Relaxed point defects in Ga2GeTe (I-42d)

Each is one defect in a periodic cell, named by the atoms that it adds and removes. Nearby atoms may have rearranged, and its site needn't be the most stable one. Unless it was free, the lattice is the bulk crystal's, which may come from another functional.

Ga in place of one Te atom (Ga25Ge12Te11, charge +2, atomic moments summing to 0.6 μB), relaxed in r2SCAN:
48
Lattice="2.9815 -8.9445 -5.9672 2.9815 8.9445 -5.9672 8.9445 -2.9815 5.9672" pbc="T T T"
Ge 5.93 -2.972 -8.988
Ga 7.461 -1.732 -7.561
Ga 4.49 -4.214 -7.463
Ga 4.554 1.707 -7.52
Te 5.984 -5.933 -5.966
Ge 3.051 -2.92 -5.983
Ge 8.887 2.911 -5.98
Te 5.97 5.94 -5.962
Ge 8.884 -2.915 -5.938
Ga 5.834 0.036 -5.923
Ge 3.016 2.902 -5.939
Ga 4.234 -7.426 -4.521
Ga 13.681 -4.47 -4.549
Ga 10.228 -1.457 -4.512
Ga 4.241 4.445 -4.484
Ga 7.711 -4.45 -4.438
Ga 4.325 -1.453 -4.433
Ga 7.713 1.467 -4.411
Te 5.963 -8.917 -3.005
Ge 2.999 -5.945 -3.021
Ge 8.969 -5.94 -2.973
Te 11.94 -2.962 -3.014
Ge 8.928 -0.084 -2.98
Ge 2.99 0.005 -2.979
Te 11.91 2.95 -2.992
Te 5.936 2.951 -2.978
Ge 8.909 5.987 -2.988
Te 5.955 -3.004 -2.943
Ga 10.469 -10.7 -1.527
Ga 7.463 -7.187 -1.498
Ga 4.45 -4.756 -1.483
Ga 10.469 -4.697 -1.492
Ga 1.512 -1.295 -1.492
Ga 4.453 1.233 -1.452
Ga 10.431 1.208 -1.522
Ga 7.413 4.764 -1.519
Ga 7.455 -1.284 -1.444
Te 8.984 -8.934 -0.034
Te 8.914 -3.029 0.03
Ge 0.037 0.017 -0.038
Ge 5.982 0.016 -0.007
Te 8.924 2.985 -0.023
Ga 10.711 -7.414 1.464
Ga 7.14 -4.515 1.537
Ga 4.737 -1.476 1.464
Ga 10.662 -1.519 1.518
Ga 7.189 1.502 1.497
Te 8.962 0.016 2.974

Te in place of one Ge atom (Ga64Ge31Te33, charge +2), relaxed in r2SCAN:
128
Lattice="11.926 11.926 0 -11.926 11.926 0 0 11.926 11.9344" pbc="T T T"
Ge 0.001 5.99 0.001
Te -2.977 8.939 0.001
Te 2.984 8.941 -0.001
Ge -0.001 11.926 0
Ge 5.932 11.929 0.003
Te 2.981 14.901 0.001
Te 8.928 14.928 0.028
Ge -0.005 17.859 0
Ge 5.96 17.889 0.005
Te 3 20.834 0.016
Te 0 23.843 0
Ga -1.219 4.508 1.487
Ga -4.732 7.452 1.486
Ga 1.231 7.466 1.5
Ga -7.149 10.425 1.478
Ga -1.224 10.438 1.488
Ga 4.726 10.428 1.496
Ga -4.725 13.416 1.497
Ga 1.226 13.409 1.489
Ga 7.144 13.424 1.485
Ga -7.167 16.409 1.513
Ga -1.23 16.379 1.499
Ga 4.728 16.398 1.485
Ga 1.215 19.344 1.482
Ga -4.756 19.36 1.519
Ga -10.519 13.584 1.663
Ga -1.412 22.195 1.665
Te 2.977 5.957 2.983
Ge 5.951 8.943 2.987
Ge 0.003 8.955 2.982
Te -2.981 11.92 2.983
Te 2.979 11.923 2.984
Te 8.901 11.942 3.004
Ge -5.947 14.905 2.986
Ge 0.009 14.899 2.982
Ge 5.958 14.927 2.991
Ge 11.872 14.951 3.029
Te -2.98 17.88 2.987
Te 2.977 17.888 2.983
Te 8.941 17.888 2.986
Ge 0.05 20.826 3.026
Ge 5.972 20.859 2.989
Te 3.013 23.825 2.996
Ga -1.485 7.725 4.468
Ga -4.47 10.173 4.469
Ga 1.496 10.166 4.469
Ga -7.436 13.7 4.492
Ga -1.494 13.684 4.468
Ga 4.47 13.677 4.469
Ga -10.428 16.149 4.492
Ga -4.47 16.132 4.481
Ga 1.488 16.129 4.467
Ga 7.454 16.137 4.478
Ga -7.456 19.634 4.48
Ga -1.498 19.621 4.497
Ga 4.471 19.645 4.476
Ga -4.494 22.062 4.498
Ga 1.497 22.106 4.505
Ga -1.498 25.592 4.514
Ge 2.979 8.946 5.96
Te 0.005 11.921 5.96
Ge -2.986 14.898 5.965
Ge 2.988 14.923 5.958
Ge 8.931 14.918 5.979
Te -5.96 17.881 5.967
Te 0.008 17.877 5.97
Te 5.966 17.888 5.966
Te 11.923 17.888 5.97
Ge -2.98 20.867 5.977
Ge 2.988 20.867 5.977
Ge 8.937 20.865 5.958
Te 0.001 23.844 5.974
Te 5.96 23.841 5.964
Te -5.955 23.852 5.965
Ge 2.972 26.829 5.97
Ga -1.738 10.427 7.429
Ga -4.228 13.415 7.443
Ga 1.747 13.422 7.421
Ga -1.778 16.411 7.441
Ga -10.144 19.354 7.438
Ga -7.696 22.345 7.44
Ga -7.714 16.388 7.452
Ga 4.211 16.401 7.459
Ga -4.211 19.374 7.457
Ga 1.752 19.382 7.464
Ga 7.717 19.383 7.456
Ga -1.758 22.354 7.468
Ga 4.204 22.364 7.468
Ga -4.203 25.337 7.467
Ga 1.757 25.343 7.466
Ga -1.749 28.321 7.468
Ge 3.034 11.979 8.902
Te 0.026 14.938 8.935
Te 5.961 14.906 8.95
Ge -2.974 17.899 8.95
Ge 3.001 17.901 8.946
Ge 8.932 17.886 8.943
Ge 8.907 23.8 8.912
Ge 2.987 29.799 8.946
Te -0.019 32.75 8.938
Te -5.963 20.866 8.95
Te -0.001 20.867 8.952
Te 5.963 20.869 8.952
Ge 2.976 23.849 8.953
Ge -2.968 23.857 8.953
Te -0.003 26.827 8.952
Te 5.96 26.824 8.951
Ga -1.654 13.337 10.276
Ga -10.266 22.445 10.265
Ga -4.486 16.681 10.421
Ga -7.438 19.089 10.418
Ga -1.493 19.124 10.439
Ga -4.456 22.62 10.435
Ga 1.487 22.626 10.445
Ga -7.416 25.068 10.447
Ga -1.485 25.075 10.448
Ga 4.457 25.08 10.436
Ga -4.471 28.584 10.45
Ga 1.496 28.577 10.437
Ga 1.502 16.705 10.453
Ga 4.477 19.121 10.451
Ga 7.42 22.634 10.454
Ga -1.499 30.994 10.455
Te 3.014 14.917 11.908
Ge 5.963 17.889 11.932
Te 8.92 20.844 11.916
Ge -5.938 23.849 11.933
Te -2.978 26.826 11.933

Ge in place of one Te atom (Ga64Ge33Te31, charge -2), relaxed in r2SCAN:
128
Lattice="11.926 11.926 0 -11.926 11.926 0 0 11.926 11.9344" pbc="T T T"
Te -2.978 2.981 0.001
Ge -0.013 5.963 0.004
Ge 5.963 5.961 0
Te -8.942 8.943 0.003
Te 2.986 8.942 0
Ge 5.956 11.939 -0.001
Te -8.946 14.901 0.004
Ge 0.008 17.902 0
Ge -0.002 23.856 0.03
Ga -1.208 4.458 1.511
Ga 1.231 7.447 1.491
Ga -4.739 7.468 1.5
Ga -1.215 10.444 1.476
Ga 4.747 10.431 1.49
Ga -7.206 10.465 1.507
Ga -10.708 13.431 1.534
Ga -4.744 13.423 1.492
Ga 1.22 13.414 1.479
Ga 7.207 13.399 1.507
Ga -7.187 16.396 1.493
Ga -1.226 16.406 1.483
Ga 4.744 16.4 1.492
Ga -4.738 19.377 1.492
Ga 1.208 19.4 1.513
Ga -1.22 22.348 1.525
Ge 0.004 8.951 2.976
Te -2.982 11.923 2.983
Te 2.981 11.925 2.982
Ge -5.971 14.902 2.994
Ge 0.009 14.916 2.977
Ge 5.98 14.913 2.983
Te -8.949 17.879 2.991
Te -2.984 17.885 2.985
Te 2.982 17.888 2.982
Te 8.94 17.889 2.983
Ge -5.951 20.875 2.991
Ge 0.051 20.906 3.034
Ge 5.95 20.883 2.987
Te 2.956 23.833 3.007
Te -2.971 23.856 2.997
Ge -0.053 26.807 3.038
Ga -1.483 7.718 4.475
Ga -4.483 10.176 4.482
Ga 1.495 10.165 4.473
Ga -7.492 13.691 4.473
Ga -1.492 13.694 4.47
Ga 4.484 13.686 4.478
Ga -10.427 16.086 4.48
Ga -4.48 16.134 4.474
Ga 1.486 16.146 4.48
Ga 7.477 16.117 4.49
Ga -7.45 19.644 4.473
Ga -1.509 19.69 4.468
Ga 4.446 19.671 4.492
Ga -4.445 22.089 4.474
Ga 1.317 22.268 4.647
Ga -1.324 25.429 4.641
Ge 2.924 20.913 5.929
Ge -2.926 26.804 5.916
Ge -2.986 8.945 5.962
Te 0.004 11.925 5.967
Ge -2.987 14.915 5.971
Ge 2.982 14.919 5.964
Te -5.96 17.888 5.973
Te 0.001 17.9 5.965
Te 5.967 17.888 5.96
Ge -8.943 20.873 5.972
Ge -2.948 20.933 6.008
Te 5.957 23.849 5.97
Te -5.951 23.854 5.965
Ge 0.009 23.863 5.965
Ge 2.943 26.781 6.017
Te 0.005 29.805 5.965
Ga -1.572 22.53 7.282
Ga 1.589 25.166 7.294
Ga -7.736 16.377 7.444
Ga -4.183 19.407 7.442
Ga -1.761 10.433 7.461
Ga -4.212 13.413 7.456
Ga 1.766 13.422 7.462
Ga -1.75 16.413 7.452
Ga 4.214 16.404 7.464
Ga -10.172 19.37 7.453
Ga 1.768 19.413 7.464
Ga 7.721 19.372 7.459
Ga 4.171 22.349 7.463
Ga -7.711 22.369 7.457
Ga -4.158 25.357 7.456
Ga -1.757 28.289 7.459
Ge -2.971 17.909 8.947
Ge 2.984 17.9 8.944
Te -0.008 20.89 8.933
Te 5.963 20.865 8.948
Ge -2.94 23.802 8.891
Ge 2.963 23.904 8.902
Te -5.959 26.826 8.946
Te 0.017 26.811 8.928
Ge -2.968 29.805 8.939
Ge 2.982 29.805 8.948
Ge -2.975 11.934 8.956
Te -5.962 14.909 8.953
Te -0.002 14.906 8.953
Te -5.964 20.868 8.95
Ge -8.938 23.855 8.959
Te 0 32.795 8.953
Ga -4.464 16.674 10.437
Ga 1.497 16.674 10.446
Ga -7.461 19.116 10.436
Ga -1.465 19.137 10.426
Ga 4.476 19.111 10.444
Ga 1.509 22.635 10.407
Ga 7.45 22.627 10.446
Ga -4.45 22.651 10.418
Ga -7.444 25.081 10.449
Ga -1.5 25.07 10.402
Ga 4.459 25.064 10.425
Ga -4.468 28.591 10.439
Ga 1.469 28.574 10.426
Ga -1.494 31.033 10.441
Ga -1.482 13.146 10.457
Ga -10.44 22.638 10.458
Ge -5.963 17.902 11.933
Te -2.977 20.87 11.93
Ge -5.954 23.846 11.931
Ge 0.001 23.857 11.905
Te -2.975 26.825 11.93
Te 2.987 26.832 11.931
Te -2.977 32.791 11.933
